Relaxed structures from a DFT study of these cases, among others:
- the reaction GaI2* + F* + HI(g) → GaI3* + HF(g) at a top Ga atom (originally bonded to 3 F and 2 O) on fluorinated β-Ga2O3(010), with 11.6 F per nm²
- the reaction GaI3* → Ga vacancy + GaI3(g) at a top Ga atom (originally bonded to 3 F and 2 O) on fluorinated β-Ga2O3(010), with 11.6 F per nm²
- the reaction Ga* + 3 F* → Ga vacancy + GaF3(g) at a top Ga atom (originally bonded to 3 F and 2 O) on fluorinated β-Ga2O3(010), with 11.6 F per nm²
- the reaction Ga* + 3 F* + 3 HI(g) → Ga vacancy + GaI3(g) + 3 HF(g) at a top Ga atom (originally bonded to 3 F and 2 O) on fluorinated β-Ga2O3(010), with 11.6 F per nm²
- the vacancy left by removing a top Ga atom (originally bonded to 3 F and 2 O) and 3 F on fluorinated β-Ga2O3(010), with 11.6 F per nm²
- gaseous GaI3
- the reaction GaI2* + F* + SiI4(g) → GaI3* + SiFI3(g) at a top Ga atom (originally bonded to 3 F and 2 O) on fluorinated β-Ga2O3(010), with 11.6 F per nm²
- the reaction Ga* + 3 F* + 3 SiI4(g) → Ga vacancy + GaI3(g) + 3 SiFI3(g) at a top Ga atom (originally bonded to 3 F and 2 O) on fluorinated β-Ga2O3(010), with 11.6 F per nm²

They can include metastable forms and reference structures, such as a clean host or a free molecule. Learned potentials proposed many of the starting structures, and made any amorphous part.

A slab (29 F, 48 Ga, 3 I and 56 O atoms), relaxed in r2SCAN+rVV10 with the first 48 atoms held:
136
Lattice="11.595 0 0 -2.9132 11.8541 0 0 0 30" pbc="T T F"
F 0.421 1.846 6.002
F 6.207 1.847 6.006
F 2.45 10.017 6.001
F 8.243 10.016 6
F 1.438 5.93 6.186
F 7.235 5.929 6.186
F 4.337 5.929 6.371
F 10.134 5.93 6.371
Ga 0.072 5.023 7.224
Ga 5.868 5.022 7.224
Ga 2.802 6.839 7.224
Ga 8.6 6.838 7.224
F 1.545 0.019 7.572
F 7.342 0.02 7.572
Ga 1.18 1.976 7.566
Ga 6.975 1.976 7.567
O 1.456 3.825 7.609
F 4.438 3.794 7.647
O 7.253 3.825 7.608
F 10.237 3.793 7.646
O 1.418 8.035 7.608
O 7.216 8.034 7.609
F -1.565 8.067 7.646
F 4.232 8.066 7.645
Ga 1.692 9.885 7.566
Ga 7.489 9.884 7.566
F 1.327 11.842 7.574
F 7.126 11.844 7.573
O 0.003 5.939 8.832
O 2.871 5.923 8.832
O 5.801 5.938 8.832
O 8.669 5.922 8.832
O 2.711 2.022 8.922
O 8.508 2.022 8.923
Ga 2.882 4.02 8.894
Ga 8.68 4.019 8.893
Ga -0.009 7.841 8.893
Ga 5.79 7.84 8.894
O 0.161 9.838 8.921
O 5.959 9.839 8.92
Ga 4.268 1.071 9.055
Ga 10.066 1.071 9.054
O 0.104 1.823 9.086
O 5.9 1.823 9.087
O 2.77 10.037 9.085
O 8.567 10.038 9.085
Ga -1.396 10.79 9.053
Ga 4.402 10.79 9.053
Ga 5.759 4.845 10.318
Ga -0.02 4.858 10.321
Ga 2.903 7.008 10.324
Ga 8.706 7.01 10.321
O 4.158 3.959 10.382
O 9.966 3.979 10.364
O -1.286 7.882 10.373
O 4.515 7.878 10.373
O 1.547 3.85 10.469
O 7.336 3.843 10.478
O 1.335 8.01 10.47
O 7.13 8.003 10.468
O 4.277 0.084 10.599
O 10.064 0.051 10.576
Ga 1.354 1.862 10.568
Ga 7.118 1.851 10.551
Ga 1.53 10.022 10.579
Ga 7.329 9.994 10.555
O -1.397 11.812 10.581
O 4.408 11.799 10.594
O 8.632 2.091 11.948
Ga 2.982 4.059 11.901
Ga 8.806 4.091 11.866
O 5.834 5.847 11.873
O 0.061 5.876 11.864
O 2.825 5.981 11.873
O 8.577 5.983 11.863
Ga -0.111 7.807 11.898
Ga 5.683 7.773 11.889
O 2.781 2.083 12.046
O 0.064 9.779 11.959
O 5.873 9.771 11.969
Ga 10.203 1.064 12.106
O 0.173 1.992 12.077
O 5.99 1.959 12.12
O 2.698 9.867 12.092
O 8.501 9.905 12.073
Ga -1.483 10.792 12.122
Ga 4.286 10.755 12.13
Ga 4.364 1.041 12.224
Ga 7.396 1.858 13.439
O 4.216 4.015 13.418
O 9.985 4.13 13.377
Ga 5.829 4.823 13.389
Ga 0.036 4.863 13.392
Ga 8.6 6.999 13.398
Ga 2.787 7.06 13.364
O -1.359 7.728 13.367
O 4.436 7.764 13.361
O 1.609 3.926 13.513
O 1.238 7.986 13.534
O 7.041 7.95 13.501
Ga 7.199 9.952 13.529
O 1.388 0.019 13.622
Ga 1.424 1.911 13.595
O 7.363 3.85 13.586
Ga 1.402 10.082 13.61
O 4.367 11.847 13.625
O 7.185 11.851 13.594
O 4.288 0.04 13.678
O 8.649 2.087 14.845
F -0.18 2.188 14.776
F 5.907 5.963 14.822
O 5.796 9.748 14.837
F 8.711 9.671 14.81
O -0.05 9.751 14.827
Ga 3.07 4.009 14.893
Ga 8.895 3.95 14.89
F 0.093 5.925 14.879
F 8.55 5.914 14.874
F 2.768 5.955 14.852
Ga -0.262 7.908 14.873
Ga 5.525 7.911 14.865
F 2.967 9.779 14.867
Ga 10.058 0.907 15.215
O 2.57 2.217 15.16
Ga -1.473 10.884 15.181
Ga 4.445 10.955 15.263
F 11.508 0.011 16.039
F 5.918 11.821 16.292
F -0.996 7.727 16.447
F 9.564 4.085 16.492
F 4.821 7.703 16.452
F -0.486 11.647 16.532
Ga 3.194 1.527 16.775
I 5.831 0.58 16.916
I 4.392 4.226 17.056
I 2.216 1.688 19.064

A slab (29 F, 48 Ga, 3 I and 56 O atoms), relaxed in r2SCAN+rVV10 with the first 48 atoms held:
136
Lattice="11.595 0 0 -2.9132 11.8541 0 0 0 30" pbc="T T F"
F 0.421 1.846 6.002
F 6.207 1.847 6.006
F 2.45 10.017 6.001
F 8.243 10.016 6
F 1.438 5.93 6.186
F 7.235 5.929 6.186
F 4.337 5.929 6.371
F 10.134 5.93 6.371
Ga 0.072 5.023 7.224
Ga 5.868 5.022 7.224
Ga 2.802 6.839 7.224
Ga 8.6 6.838 7.224
F 1.545 0.019 7.572
F 7.342 0.02 7.572
Ga 1.18 1.976 7.566
Ga 6.975 1.976 7.567
O 1.456 3.825 7.609
F 4.438 3.794 7.647
O 7.253 3.825 7.608
F 10.237 3.793 7.646
O 1.418 8.035 7.608
O 7.216 8.034 7.609
F -1.565 8.067 7.646
F 4.232 8.066 7.645
Ga 1.692 9.885 7.566
Ga 7.489 9.884 7.566
F 1.327 11.842 7.574
F 7.126 11.844 7.573
O 0.003 5.939 8.832
O 2.871 5.923 8.832
O 5.801 5.938 8.832
O 8.669 5.922 8.832
O 2.711 2.022 8.922
O 8.508 2.022 8.923
Ga 2.882 4.02 8.894
Ga 8.68 4.019 8.893
Ga -0.009 7.841 8.893
Ga 5.79 7.84 8.894
O 0.161 9.838 8.921
O 5.959 9.839 8.92
Ga 4.268 1.071 9.055
Ga 10.066 1.071 9.054
O 0.104 1.823 9.086
O 5.9 1.823 9.087
O 2.77 10.037 9.085
O 8.567 10.038 9.085
Ga -1.396 10.79 9.053
Ga 4.402 10.79 9.053
Ga -0.031 4.859 10.327
Ga 5.749 4.852 10.325
Ga 2.912 7.006 10.332
Ga 8.712 7.008 10.324
O 4.149 3.968 10.389
O 9.954 3.979 10.378
O -1.281 7.886 10.381
O 4.521 7.886 10.377
Ga 7.118 1.86 10.547
O 7.329 3.849 10.481
O 1.538 3.854 10.465
O 1.335 8 10.467
O 7.138 8.007 10.473
O 4.278 0.071 10.592
O 10.064 0.053 10.578
Ga 1.357 1.869 10.564
Ga 1.533 10.012 10.57
Ga 7.332 9.995 10.56
O -1.389 11.815 10.567
O 4.412 11.806 10.582
Ga 2.963 4.062 11.918
Ga 8.787 4.093 11.887
O 0.036 5.865 11.882
O 5.841 5.866 11.875
O 2.838 5.989 11.884
O 8.604 5.998 11.879
Ga -0.094 7.791 11.903
Ga 5.692 7.79 11.896
O 2.782 2.073 12.025
O 8.615 2.081 11.96
O 0.085 9.766 11.973
O 5.891 9.781 11.981
Ga 10.195 1.069 12.106
O 5.975 1.947 12.111
O 0.173 1.981 12.077
O 2.723 9.838 12.067
O 8.504 9.928 12.081
Ga -1.466 10.783 12.087
Ga 4.298 10.751 12.098
Ga 4.35 1.026 12.218
Ga 7.346 1.83 13.428
O 4.219 4 13.408
O 9.974 4.082 13.409
Ga 0.031 4.822 13.401
Ga 5.814 4.838 13.391
Ga 2.831 7.02 13.408
Ga 8.635 7.031 13.401
O -1.335 7.798 13.39
O 4.463 7.787 13.385
O 1.614 3.921 13.48
O 7.359 3.873 13.534
O 1.272 7.956 13.537
O 7.086 7.992 13.522
O 10.094 0.053 13.631
Ga 1.432 1.905 13.574
Ga 7.243 10.005 13.56
Ga 1.462 10.053 13.58
O -1.478 11.847 13.584
O 4.352 11.807 13.608
O 4.309 0.006 13.66
F -0.179 2.118 14.814
F 5.95 5.985 14.814
O 8.487 2.091 14.894
Ga 3.149 3.926 14.949
Ga 8.808 3.972 14.888
F 0.091 5.909 14.877
F 2.802 5.895 14.873
F 8.572 5.937 14.866
Ga -0.198 7.869 14.886
Ga 5.593 7.922 14.875
O 0.118 9.727 14.93
F 2.948 9.73 14.883
O 5.889 9.777 14.891
F 8.742 9.834 14.873
O 2.513 2.177 15.117
Ga -1.274 10.827 15.1
Ga 9.953 1.047 15.212
Ga 4.423 10.821 15.193
F 1.11 0.114 16.37
F -1.026 7.739 16.415
F 4.783 7.752 16.41
F 9.456 4.076 16.496
F 10.028 0.056 16.615
F 4.218 11.811 16.585
Ga 2.363 1.631 16.928
I 4.626 4.029 16.985
I 4.031 0.006 17.766
I 0.737 3.074 18.103

A slab (29 F, 48 Ga, 3 I and 56 O atoms), relaxed in r2SCAN+rVV10 with the first 48 atoms held:
136
Lattice="11.595 0 0 -2.9132 11.8541 0 0 0 30" pbc="T T F"
F 0.421 1.846 6.002
F 6.207 1.847 6.006
F 2.45 10.017 6.001
F 8.243 10.016 6
F 1.438 5.93 6.186
F 7.235 5.929 6.186
F 4.337 5.929 6.371
F 10.134 5.93 6.371
Ga 0.072 5.023 7.224
Ga 5.868 5.022 7.224
Ga 2.802 6.839 7.224
Ga 8.6 6.838 7.224
F 1.545 0.019 7.572
F 7.342 0.02 7.572
Ga 1.18 1.976 7.566
Ga 6.975 1.976 7.567
O 1.456 3.825 7.609
F 4.438 3.794 7.647
O 7.253 3.825 7.608
F 10.237 3.793 7.646
O 1.418 8.035 7.608
O 7.216 8.034 7.609
F -1.565 8.067 7.646
F 4.232 8.066 7.645
Ga 1.692 9.885 7.566
Ga 7.489 9.884 7.566
F 1.327 11.842 7.574
F 7.126 11.844 7.573
O 0.003 5.939 8.832
O 2.871 5.923 8.832
O 5.801 5.938 8.832
O 8.669 5.922 8.832
O 2.711 2.022 8.922
O 8.508 2.022 8.923
Ga 2.882 4.02 8.894
Ga 8.68 4.019 8.893
Ga -0.009 7.841 8.893
Ga 5.79 7.84 8.894
O 0.161 9.838 8.921
O 5.959 9.839 8.92
Ga 4.268 1.071 9.055
Ga 10.066 1.071 9.054
O 0.104 1.823 9.086
O 5.9 1.823 9.087
O 2.77 10.037 9.085
O 8.567 10.038 9.085
Ga -1.396 10.79 9.053
Ga 4.402 10.79 9.053
Ga -0.036 4.861 10.329
Ga 5.75 4.864 10.339
Ga 2.91 7.007 10.335
Ga 8.713 7.011 10.323
O 4.148 3.979 10.382
O 9.95 3.981 10.381
O -1.28 7.889 10.385
O 4.522 7.882 10.38
O 1.536 3.858 10.466
O 7.328 3.854 10.474
O 1.334 8 10.468
O 7.135 8.006 10.474
O 10.065 0.048 10.574
O 4.279 0.067 10.593
Ga 1.361 1.869 10.553
Ga 7.117 1.866 10.553
Ga 1.538 10.009 10.57
Ga 7.328 9.991 10.556
O -1.386 11.811 10.564
O 4.41 11.808 10.581
Ga 2.965 4.07 11.908
Ga 8.778 4.099 11.892
O 0.046 5.863 11.888
O 5.85 5.863 11.901
O 2.825 5.999 11.89
O 8.626 6.014 11.884
Ga -0.093 7.78 11.905
Ga 5.691 7.78 11.9
O 2.786 2.065 11.996
O 8.603 2.074 11.96
O 0.09 9.75 11.983
O 5.892 9.784 11.984
Ga 10.185 1.079 12.092
O 0.172 1.977 12.064
O 5.965 1.956 12.117
O 2.73 9.836 12.065
O 8.505 9.913 12.078
Ga -1.465 10.762 12.066
Ga 4.3 10.759 12.099
Ga 4.35 1.021 12.224
Ga 7.32 1.854 13.448
O 4.196 4.046 13.37
O 10.004 4.065 13.396
Ga 0.055 4.804 13.4
Ga 5.824 4.816 13.432
Ga 2.858 6.994 13.434
Ga 8.643 7.036 13.409
O -1.32 7.8 13.418
O 4.464 7.816 13.388
Ga 1.456 1.891 13.529
O 1.627 3.893 13.498
O 7.421 3.91 13.467
O 7.102 8.011 13.536
Ga 7.235 10.011 13.547
O 10.104 0.058 13.618
O 1.304 7.952 13.57
Ga 1.474 10.034 13.579
O -1.496 11.83 13.559
O 4.353 11.821 13.609
O 1.399 11.837 13.655
F -0.093 2.083 14.84
F 5.96 6.036 14.806
O 8.511 2.1 14.884
Ga 8.838 3.978 14.874
F 0.146 5.907 14.865
F 2.935 5.867 14.913
F 8.595 5.932 14.881
Ga -0.163 7.865 14.899
Ga 5.595 7.95 14.877
F 2.948 9.742 14.905
O 5.895 9.805 14.9
F 8.726 9.855 14.914
O 2.692 2.044 14.966
Ga 3.195 3.879 14.972
O 0.126 9.736 14.958
Ga -1.287 10.815 15.058
Ga 9.979 1.065 15.18
Ga 4.418 10.839 15.19
I 5.483 3.306 16.273
F 1.278 0.146 16.388
F 9.656 4.025 16.416
F 4.791 7.782 16.418
F -0.902 7.695 16.469
F 10.153 0.14 16.624
F 4.211 11.815 16.596
Ga 2.62 1.562 16.757
I 1.644 3.857 17.412
I 3.979 0.098 18.181

A slab (29 F, 48 Ga, 3 I and 56 O atoms), relaxed in r2SCAN+rVV10 with the first 48 atoms held:
136
Lattice="11.595 0 0 -2.9132 11.8541 0 0 0 30" pbc="T T F"
F 0.421 1.846 6.002
F 6.207 1.847 6.006
F 2.45 10.017 6.001
F 8.243 10.016 6
F 1.438 5.93 6.186
F 7.235 5.929 6.186
F 4.337 5.929 6.371
F 10.134 5.93 6.371
Ga 0.072 5.023 7.224
Ga 5.868 5.022 7.224
Ga 2.802 6.839 7.224
Ga 8.6 6.838 7.224
F 1.545 0.019 7.572
F 7.342 0.02 7.572
Ga 1.18 1.976 7.566
Ga 6.975 1.976 7.567
O 1.456 3.825 7.609
F 4.438 3.794 7.647
O 7.253 3.825 7.608
F 10.237 3.793 7.646
O 1.418 8.035 7.608
O 7.216 8.034 7.609
F -1.565 8.067 7.646
F 4.232 8.066 7.645
Ga 1.692 9.885 7.566
Ga 7.489 9.884 7.566
F 1.327 11.842 7.574
F 7.126 11.844 7.573
O 0.003 5.939 8.832
O 2.871 5.923 8.832
O 5.801 5.938 8.832
O 8.669 5.922 8.832
O 2.711 2.022 8.922
O 8.508 2.022 8.923
Ga 2.882 4.02 8.894
Ga 8.68 4.019 8.893
Ga -0.009 7.841 8.893
Ga 5.79 7.84 8.894
O 0.161 9.838 8.921
O 5.959 9.839 8.92
Ga 4.268 1.071 9.055
Ga 10.066 1.071 9.054
O 0.104 1.823 9.086
O 5.9 1.823 9.087
O 2.77 10.037 9.085
O 8.567 10.038 9.085
Ga -1.396 10.79 9.053
Ga 4.402 10.79 9.053
Ga -0.025 4.858 10.32
Ga 5.755 4.851 10.323
Ga 2.905 7.01 10.327
Ga 8.708 7.013 10.318
O 4.157 3.958 10.371
O 9.964 3.978 10.368
O -1.285 7.887 10.373
O 4.516 7.88 10.377
O 1.539 3.845 10.463
O 7.334 3.851 10.476
O 1.337 8.013 10.473
O 7.133 8.005 10.469
O 10.058 0.048 10.575
O 4.277 0.081 10.597
Ga 1.348 1.849 10.572
Ga 7.118 1.857 10.551
Ga 1.53 10.023 10.578
Ga 7.339 9.993 10.56
O -1.398 11.797 10.598
O 4.408 11.803 10.586
Ga 2.969 4.052 11.874
Ga 8.795 4.094 11.866
O 0.062 5.885 11.858
O 5.837 5.854 11.879
O 2.826 5.98 11.875
O 8.584 5.991 11.861
Ga -0.109 7.81 11.894
Ga 5.685 7.775 11.896
O 2.764 2.072 12.043
O 8.616 2.098 11.952
O 0.072 9.777 11.965
O 5.883 9.764 11.968
Ga 10.179 1.063 12.106
O 0.165 1.965 12.078
O 5.98 1.968 12.109
O 2.707 9.868 12.1
O 8.512 9.904 12.085
Ga 4.3 10.752 12.108
Ga 4.357 1.053 12.213
Ga -1.474 10.799 12.163
O 4.218 4.002 13.356
O 9.972 4.155 13.378
Ga 5.817 4.833 13.401
Ga 0.028 4.872 13.386
Ga 2.805 7.024 13.387
Ga 8.617 7 13.398
O -1.337 7.724 13.38
O 4.438 7.767 13.379
Ga 7.355 1.875 13.451
O 1.595 3.928 13.469
O 7.05 7.936 13.513
Ga 7.219 9.949 13.537
Ga 1.397 1.898 13.609
O 7.357 3.867 13.583
O 1.278 7.982 13.559
Ga 1.416 10.098 13.595
O 7.172 11.849 13.591
O 4.381 11.851 13.589
O 1.384 0.003 13.693
O 4.288 0.051 13.664
F -0.2 2.216 14.742
O 8.653 2.107 14.819
Ga 3.063 3.993 14.808
O 5.821 9.738 14.83
F 8.72 9.682 14.834
O -0.019 9.765 14.798
Ga 8.883 3.97 14.89
F 0.116 5.923 14.88
F 2.817 5.901 14.888
F 5.855 5.934 14.864
F 8.541 5.929 14.885
Ga -0.217 7.915 14.871
Ga 5.541 7.896 14.881
F 2.964 9.888 14.988
Ga 10.027 0.933 15.197
O 2.513 2.24 15.174
Ga 4.484 10.962 15.209
Ga -1.455 10.862 15.268
F 11.38 0.068 16.074
F 4.221 3.93 16.181
F 5.804 11.838 16.28
I 5.926 1.225 16.537
F 9.535 4.082 16.5
F -0.911 7.76 16.467
F 4.811 7.753 16.459
Ga 3.352 1.832 16.788
I -0.538 11.27 17.622
I 2.728 3.087 18.854

A slab (29 F, 48 Ga, 3 I and 56 O atoms), relaxed in r2SCAN+rVV10 with the first 48 atoms held:
136
Lattice="11.595 0 0 -2.9132 11.8541 0 0 0 30" pbc="T T F"
F 0.421 1.846 6.002
F 6.207 1.847 6.006
F 2.45 10.017 6.001
F 8.243 10.016 6
F 1.438 5.93 6.186
F 7.235 5.929 6.186
F 4.337 5.929 6.371
F 10.134 5.93 6.371
Ga 0.072 5.023 7.224
Ga 5.868 5.022 7.224
Ga 2.802 6.839 7.224
Ga 8.6 6.838 7.224
F 1.545 0.019 7.572
F 7.342 0.02 7.572
Ga 1.18 1.976 7.566
Ga 6.975 1.976 7.567
O 1.456 3.825 7.609
F 4.438 3.794 7.647
O 7.253 3.825 7.608
F 10.237 3.793 7.646
O 1.418 8.035 7.608
O 7.216 8.034 7.609
F -1.565 8.067 7.646
F 4.232 8.066 7.645
Ga 1.692 9.885 7.566
Ga 7.489 9.884 7.566
F 1.327 11.842 7.574
F 7.126 11.844 7.573
O 0.003 5.939 8.832
O 2.871 5.923 8.832
O 5.801 5.938 8.832
O 8.669 5.922 8.832
O 2.711 2.022 8.922
O 8.508 2.022 8.923
Ga 2.882 4.02 8.894
Ga 8.68 4.019 8.893
Ga -0.009 7.841 8.893
Ga 5.79 7.84 8.894
O 0.161 9.838 8.921
O 5.959 9.839 8.92
Ga 4.268 1.071 9.055
Ga 10.066 1.071 9.054
O 0.104 1.823 9.086
O 5.9 1.823 9.087
O 2.77 10.037 9.085
O 8.567 10.038 9.085
Ga -1.396 10.79 9.053
Ga 4.402 10.79 9.053
Ga 5.737 4.85 10.326
Ga -0.032 4.853 10.331
Ga 8.712 7.005 10.324
O 1.532 3.853 10.45
O 4.133 3.984 10.415
O 9.945 3.979 10.384
Ga 2.913 6.984 10.354
O -1.289 7.903 10.375
O 4.515 7.886 10.374
Ga 1.353 1.861 10.55
O 7.324 3.86 10.485
O 1.343 7.999 10.465
O 7.14 8.014 10.483
Ga 1.526 10.001 10.538
O 10.047 0.037 10.565
O 4.275 0.056 10.582
Ga 7.125 1.876 10.565
Ga 7.352 9.989 10.564
O -1.396 11.792 10.589
O 4.423 11.821 10.568
Ga 8.788 4.08 11.907
O 0.018 5.894 11.872
O 5.854 5.89 11.867
O 2.849 5.984 11.914
O 8.632 6.006 11.889
Ga -0.095 7.797 11.883
Ga 5.666 7.802 11.895
O 0.132 1.959 12.033
O 2.793 2.072 11.972
O 8.565 2.089 12.001
Ga 2.941 4.071 11.978
O 0.108 9.773 11.96
O 5.9 9.788 11.994
O 2.772 9.876 12.016
Ga 10.136 1.089 12.065
O 5.958 1.925 12.087
O 8.511 9.918 12.113
Ga 4.341 10.807 12.095
Ga 4.344 1.051 12.151
Ga -1.462 10.785 12.155
O 1.562 3.88 13.38
O 4.289 3.986 13.434
O 10.019 4.076 13.407
Ga 0.063 4.869 13.409
Ga 5.852 4.893 13.387
Ga 8.657 7.054 13.391
O 4.46 7.793 13.39
O -1.344 7.904 13.395
Ga 1.397 1.987 13.502
O 7.404 3.92 13.532
Ga 2.85 6.922 13.507
O 1.294 7.95 13.508
Ga 1.575 9.915 13.479
Ga 7.233 9.991 13.55
O 1.435 0.041 13.608
O 10.1 0.049 13.588
Ga 7.177 1.89 13.577
O 7.089 7.982 13.551
O 1.39 11.803 13.61
O 4.341 11.831 13.627
F 0.034 6.024 14.837
Ga -0.18 8.072 14.848
Ga -0.078 11.757 14.842
O 2.751 1.821 14.879
F -0.057 2.121 14.903
F 5.722 2.146 14.85
O 8.548 2.104 14.929
Ga 8.866 3.987 14.875
F 5.925 5.953 14.881
F 8.589 5.954 14.86
Ga 5.576 7.902 14.881
F 2.991 9.725 14.872
O 5.909 9.782 14.909
O 0.266 9.895 14.87
Ga 4.036 3.075 15.026
F 2.854 5.963 14.972
Ga 10.027 1.092 15.09
F 8.602 9.859 15.062
Ga 4.447 10.825 15.182
F 10.399 0.024 16.475
F 4.307 3.844 16.547
F 9.6 4.124 16.455
F 4.841 7.809 16.46
F 4.253 11.742 16.634
Ga 8.69 10.15 16.913
I -1.287 7.797 17.13
I -0.985 11.816 17.425
I 7.022 9.415 18.561

A slab (29 F, 48 Ga, 3 I and 56 O atoms), relaxed in r2SCAN+rVV10 with the first 48 atoms held:
136
Lattice="11.595 0 0 -2.9132 11.8541 0 0 0 30" pbc="T T F"
F 0.421 1.846 6.002
F 6.207 1.847 6.006
F 2.45 10.017 6.001
F 8.243 10.016 6
F 1.438 5.93 6.186
F 7.235 5.929 6.186
F 4.337 5.929 6.371
F 10.134 5.93 6.371
Ga 0.072 5.023 7.224
Ga 5.868 5.022 7.224
Ga 2.802 6.839 7.224
Ga 8.6 6.838 7.224
F 1.545 0.019 7.572
F 7.342 0.02 7.572
Ga 1.18 1.976 7.566
Ga 6.975 1.976 7.567
O 1.456 3.825 7.609
F 4.438 3.794 7.647
O 7.253 3.825 7.608
F 10.237 3.793 7.646
O 1.418 8.035 7.608
O 7.216 8.034 7.609
F -1.565 8.067 7.646
F 4.232 8.066 7.645
Ga 1.692 9.885 7.566
Ga 7.489 9.884 7.566
F 1.327 11.842 7.574
F 7.126 11.844 7.573
O 0.003 5.939 8.832
O 2.871 5.923 8.832
O 5.801 5.938 8.832
O 8.669 5.922 8.832
O 2.711 2.022 8.922
O 8.508 2.022 8.923
Ga 2.882 4.02 8.894
Ga 8.68 4.019 8.893
Ga -0.009 7.841 8.893
Ga 5.79 7.84 8.894
O 0.161 9.838 8.921
O 5.959 9.839 8.92
Ga 4.268 1.071 9.055
Ga 10.066 1.071 9.054
O 0.104 1.823 9.086
O 5.9 1.823 9.087
O 2.77 10.037 9.085
O 8.567 10.038 9.085
Ga -1.396 10.79 9.053
Ga 4.402 10.79 9.053
Ga 5.732 4.844 10.324
Ga -0.034 4.853 10.334
Ga 8.714 6.999 10.334
O 4.131 3.977 10.417
O 9.94 3.988 10.387
Ga 2.902 6.98 10.351
O -1.289 7.9 10.378
O 4.507 7.882 10.365
O 1.532 3.852 10.454
O 7.322 3.864 10.483
O 1.339 7.995 10.455
O 7.136 8.015 10.489
Ga 1.513 10.002 10.529
Ga 7.351 9.995 10.542
O 10.046 0.042 10.574
O 4.273 0.059 10.582
Ga 1.351 1.86 10.558
Ga 7.127 1.882 10.565
O -1.401 11.79 10.591
O 4.423 11.827 10.561
Ga 8.781 4.09 11.914
O 0.029 5.888 11.875
O 5.857 5.882 11.869
O 2.873 5.981 11.913
O 8.629 6.02 11.909
Ga -0.088 7.795 11.892
Ga 5.654 7.781 11.87
O 0.105 9.777 11.943
O 0.136 1.956 12.04
O 2.785 2.069 11.989
O 8.565 2.092 11.994
Ga 2.934 4.065 11.988
O 5.865 9.785 11.963
O 2.765 9.869 11.998
Ga 10.136 1.099 12.085
O 5.962 1.917 12.089
O 8.496 9.929 12.113
Ga 4.306 10.827 12.087
Ga 4.34 1.054 12.153
Ga -1.462 10.786 12.162
O 1.557 3.881 13.4
O 4.282 3.981 13.444
O 10.016 4.079 13.402
Ga 0.058 4.872 13.417
Ga 5.848 4.886 13.396
Ga 8.702 7.062 13.424
O 4.51 7.787 13.399
O -1.302 7.906 13.41
Ga 7.115 10.024 13.44
Ga 1.376 1.976 13.532
O 7.404 3.925 13.528
Ga 2.884 6.937 13.493
O 1.321 7.936 13.46
Ga 1.572 9.912 13.462
O 1.425 0.018 13.632
O 10.116 0.049 13.606
Ga 7.184 1.891 13.58
O 7.154 8.031 13.601
O 1.39 11.804 13.607
O 4.358 11.825 13.626
F 5.715 2.141 14.848
F 3.032 9.702 14.814
O 0.262 9.879 14.82
O 2.726 1.802 14.918
F -0.078 2.116 14.889
O 8.551 2.101 14.905
Ga 8.875 3.977 14.88
F -0.061 6.029 14.861
F 5.946 5.963 14.878
F 8.609 5.952 14.881
Ga 5.64 7.913 14.89
Ga -0.102 8.033 14.883
O 5.953 9.807 14.911
Ga -0.072 11.736 14.859
Ga 4.027 3.049 15.032
F 2.853 5.996 14.974
Ga 10.014 1.06 15.167
Ga 4.464 10.825 15.191
F -1.631 8.327 16.089
F 4.294 3.874 16.525
F 9.62 4.1 16.454
F 4.912 7.85 16.476
F 10.272 0.072 16.563
F 4.119 11.702 16.633
I 1.286 7.774 17.277
I -0.799 11.561 17.463
Ga -0.938 8.964 17.753
I 9.174 8.315 19.589

A molecule (2 Ga and 6 I atoms), relaxed in r2SCAN+rVV10:
8
pbc="F F F"
Ga 0.725 0.846 1.388
I 0.596 3.243 0.768
I -1.692 -0.283 1.068
I 1.704 0.119 3.546
Ga -0.712 -0.912 -1.352
I -1.368 0.836 -2.982
I 1.847 -0.532 -0.625
I -1.1 -3.317 -1.81
